Relaxed structures: Ni4InSn2Sb

In Ni4InSn2Sb, every Ni atom was replaced by Cu, Pd or Ag. Each began in the structure of Ni4InSn2Sb, and the atoms and the lattice relaxed within its symmetry.

Ni4InSn2Sb (Pmm2), relaxed in PBEsol (our DFT code):
{"group": "Pmm2", "cell": {"a": 3.378, "b": 3.957, "c": 9.558}, "sites": [["In", "1b", 0, 0.5, 0.449], ["Ni", "1a", 0, 0, 0.0074], ["Ni", "1b", 0, 0.5, 0.1652], ["Ni", "1c", 0.5, 0, 0.5161], ["Ni", "1d", 0.5, 0.5, 0.678], ["Sb", "1d", 0.5, 0.5, 0.9511], ["Sn", "1a", 0, 0, 0.7289], ["Sn", "1c", 0.5, 0, 0.2412]]}

Ni4InSn2Sb (Pmm2), relaxed in N12 (VASP):
{"group": "Pmm2", "cell": {"a": 3.333, "b": 3.951, "c": 9.618}, "sites": [["In", "1b", 0, 0.5, 0.4478], ["Ni", "1a", 0, 0, 0.0065], ["Ni", "1b", 0, 0.5, 0.1642], ["Ni", "1c", 0.5, 0, 0.5169], ["Ni", "1d", 0.5, 0.5, 0.679], ["Sb", "1d", 0.5, 0.5, 0.9499], ["Sn", "1a", 0, 0, 0.7312], ["Sn", "1c", 0.5, 0, 0.2414]]}

Ni4InSn2Sb (Pmm2), relaxed in HSE06 (our DFT code):
{"group": "Pmm2", "cell": {"a": 3.328, "b": 4.032, "c": 9.579}, "sites": [["In", "1b", 0, 0.5, 0.4505], ["Ni", "1a", 0, 0, 0.0042], ["Ni", "1b", 0, 0.5, 0.1649], ["Ni", "1c", 0.5, 0, 0.5144], ["Ni", "1d", 0.5, 0.5, 0.6827], ["Sb", "1d", 0.5, 0.5, 0.9528], ["Sn", "1a", 0, 0, 0.727], ["Sn", "1c", 0.5, 0, 0.2404]]}

Cu4InSn2Sb (Pmm2), relaxed in PBEsol (our DFT code):
{"group": "Pmm2", "cell": {"a": 3.733, "b": 4.027, "c": 9.457}, "sites": [["Cu", "1a", 0, 0, 0.0119], ["Cu", "1b", 0, 0.5, 0.1662], ["Cu", "1c", 0.5, 0, 0.5186], ["Cu", "1d", 0.5, 0.5, 0.671], ["In", "1b", 0, 0.5, 0.4489], ["Sb", "1d", 0.5, 0.5, 0.9533], ["Sn", "1a", 0, 0, 0.7297], ["Sn", "1c", 0.5, 0, 0.2374]]}

Cu4InSn2Sb (Pmm2), relaxed in N12 (VASP):
{"group": "Pmm2", "cell": {"a": 3.692, "b": 4.021, "c": 9.604}, "sites": [["Cu", "1a", 0, 0, 0.0132], ["Cu", "1b", 0, 0.5, 0.1637], ["Cu", "1c", 0.5, 0, 0.5201], ["Cu", "1d", 0.5, 0.5, 0.6705], ["In", "1b", 0, 0.5, 0.4459], ["Sb", "1d", 0.5, 0.5, 0.9505], ["Sn", "1a", 0, 0, 0.7341], ["Sn", "1c", 0.5, 0, 0.239]]}

Cu4InSn2Sb (Pmm2), relaxed in HSE06 (our DFT code):
{"group": "Pmm2", "cell": {"a": 3.857, "b": 4.13, "c": 9.361}, "sites": [["Cu", "1a", 0, 0, 0.0108], ["Cu", "1b", 0, 0.5, 0.1653], ["Cu", "1c", 0.5, 0, 0.5185], ["Cu", "1d", 0.5, 0.5, 0.6729], ["In", "1b", 0, 0.5, 0.452], ["Sb", "1d", 0.5, 0.5, 0.959], ["Sn", "1a", 0, 0, 0.7244], ["Sn", "1c", 0.5, 0, 0.2339]]}

Pd4InSn2Sb (Pmm2), unstable to distortion according to a learned potential, relaxed in N12 (VASP):
{"group": "Pmm2", "cell": {"a": 3.268, "b": 4.366, "c": 10.366}, "sites": [["In", "1b", 0, 0.5, 0.4458], ["Pd", "1a", 0, 0, 0.0039], ["Pd", "1b", 0, 0.5, 0.176], ["Pd", "1c", 0.5, 0, 0.5078], ["Pd", "1d", 0.5, 0.5, 0.6794], ["Sb", "1d", 0.5, 0.5, 0.9456], ["Sn", "1a", 0, 0, 0.7356], ["Sn", "1c", 0.5, 0, 0.2429]]}

Pd4InSn2Sb (Pmm2), unstable to distortion according to a learned potential, relaxed in r2SCAN (our DFT code):
{"group": "Pmm2", "cell": {"a": 3.438, "b": 4.265, "c": 10.395}, "sites": [["In", "1b", 0, 0.5, 0.4489], ["Pd", "1a", 0, 0, 0.9985], ["Pd", "1b", 0, 0.5, 0.1781], ["Pd", "1c", 0.5, 0, 0.5065], ["Pd", "1d", 0.5, 0.5, 0.6836], ["Sb", "1d", 0.5, 0.5, 0.9493], ["Sn", "1a", 0, 0, 0.729], ["Sn", "1c", 0.5, 0, 0.243]]}

Pd4InSn2Sb (Pmm2), unstable to distortion according to a learned potential, relaxed in HSE06 (our DFT code):
{"group": "Pmm2", "cell": {"a": 3.342, "b": 4.354, "c": 10.365}, "sites": [["In", "1b", 0, 0.5, 0.4485], ["Pd", "1a", 0, 0, 0.0002], ["Pd", "1b", 0, 0.5, 0.1769], ["Pd", "1c", 0.5, 0, 0.5068], ["Pd", "1d", 0.5, 0.5, 0.6825], ["Sb", "1d", 0.5, 0.5, 0.9493], ["Sn", "1a", 0, 0, 0.7302], ["Sn", "1c", 0.5, 0, 0.2425]]}

Ag4InSn2Sb (Pmm2), unstable to distortion according to a learned potential, relaxed in PBEsol (our DFT code):
{"group": "Pmm2", "cell": {"a": 3.717, "b": 4.405, "c": 10.445}, "sites": [["Ag", "1a", 0, 0, 0.0069], ["Ag", "1b", 0, 0.5, 0.1771], ["Ag", "1c", 0.5, 0, 0.5087], ["Ag", "1d", 0.5, 0.5, 0.6747], ["In", "1b", 0, 0.5, 0.4477], ["Sb", "1d", 0.5, 0.5, 0.9486], ["Sn", "1a", 0, 0, 0.7337], ["Sn", "1c", 0.5, 0, 0.2394]]}

Ag4InSn2Sb (Pmm2), unstable to distortion according to a learned potential, relaxed in r2SCAN (our DFT code) (doubtful: it relaxed to a cell whose proportions differ from the given one's by over 8%):
{"group": "Pmm2", "cell": {"a": 4.058, "b": 4.411, "c": 10.035}, "sites": [["Ag", "1a", 0, 0, 0.0014], ["Ag", "1b", 0, 0.5, 0.1808], ["Ag", "1c", 0.5, 0, 0.5061], ["Ag", "1d", 0.5, 0.5, 0.6805], ["In", "1b", 0, 0.5, 0.4588], ["Sb", "1d", 0.5, 0.5, 0.965], ["Sn", "1a", 0, 0, 0.7192], ["Sn", "1c", 0.5, 0, 0.2251]]}

Ag4InSn2Sb (Pmm2), unstable to distortion according to a learned potential, relaxed in HSE06 (our DFT code) (doubtful: it relaxed to a cell whose proportions differ from the given one's by over 8%):
{"group": "Pmm2", "cell": {"a": 3.496, "b": 4.641, "c": 10.901}, "sites": [["Ag", "1a", 0, 0, 0.0093], ["Ag", "1b", 0, 0.5, 0.1735], ["Ag", "1c", 0.5, 0, 0.5121], ["Ag", "1d", 0.5, 0.5, 0.6716], ["In", "1b", 0, 0.5, 0.4408], ["Sb", "1d", 0.5, 0.5, 0.9437], ["Sn", "1a", 0, 0, 0.7384], ["Sn", "1c", 0.5, 0, 0.2475]]}

Pd4InSn2Sb (Pmm2), held on the lattice of Ni4InSn2Sb, relaxed in PBEsol (our DFT code):
{"group": "Pmm2", "cell": {"a": 3.378, "b": 3.957, "c": 9.558}, "sites": [["In", "1b", 0, 0.5, 0.4489], ["Pd", "1a", 0, 0, 0.9999], ["Pd", "1b", 0, 0.5, 0.1791], ["Pd", "1c", 0.5, 0, 0.5054], ["Pd", "1d", 0.5, 0.5, 0.6833], ["Sb", "1d", 0.5, 0.5, 0.9496], ["Sn", "1a", 0, 0, 0.7301], ["Sn", "1c", 0.5, 0, 0.2406]]}

Pd4InSn2Sb (Pmm2), held on the lattice of Ni4InSn2Sb, relaxed in N12 (VASP):
{"group": "Pmm2", "cell": {"a": 3.333, "b": 3.951, "c": 9.618}, "sites": [["In", "1b", 0, 0.5, 0.446], ["Pd", "1a", 0, 0, 0.0012], ["Pd", "1b", 0, 0.5, 0.1777], ["Pd", "1c", 0.5, 0, 0.5068], ["Pd", "1d", 0.5, 0.5, 0.6823], ["Sb", "1d", 0.5, 0.5, 0.9466], ["Sn", "1a", 0, 0, 0.7335], ["Sn", "1c", 0.5, 0, 0.2427]]}

Pd4InSn2Sb (Pmm2), held on the lattice of Ni4InSn2Sb, relaxed in r2SCAN (our DFT code):
{"group": "Pmm2", "cell": {"a": 3.41, "b": 3.978, "c": 9.569}, "sites": [["In", "1b", 0, 0.5, 0.4497], ["Pd", "1a", 0, 0, 0.9989], ["Pd", "1b", 0, 0.5, 0.1797], ["Pd", "1c", 0.5, 0, 0.505], ["Pd", "1d", 0.5, 0.5, 0.6842], ["Sb", "1d", 0.5, 0.5, 0.9507], ["Sn", "1a", 0, 0, 0.7288], ["Sn", "1c", 0.5, 0, 0.24]]}

Pd4InSn2Sb (Pmm2), held on the lattice of Ni4InSn2Sb, relaxed in HSE06 (our DFT code):
{"group": "Pmm2", "cell": {"a": 3.328, "b": 4.032, "c": 9.579}, "sites": [["In", "1b", 0, 0.5, 0.4488], ["Pd", "1a", 0, 0, 0.9993], ["Pd", "1b", 0, 0.5, 0.1786], ["Pd", "1c", 0.5, 0, 0.5058], ["Pd", "1d", 0.5, 0.5, 0.6839], ["Sb", "1d", 0.5, 0.5, 0.9498], ["Sn", "1a", 0, 0, 0.73], ["Sn", "1c", 0.5, 0, 0.2408]]}
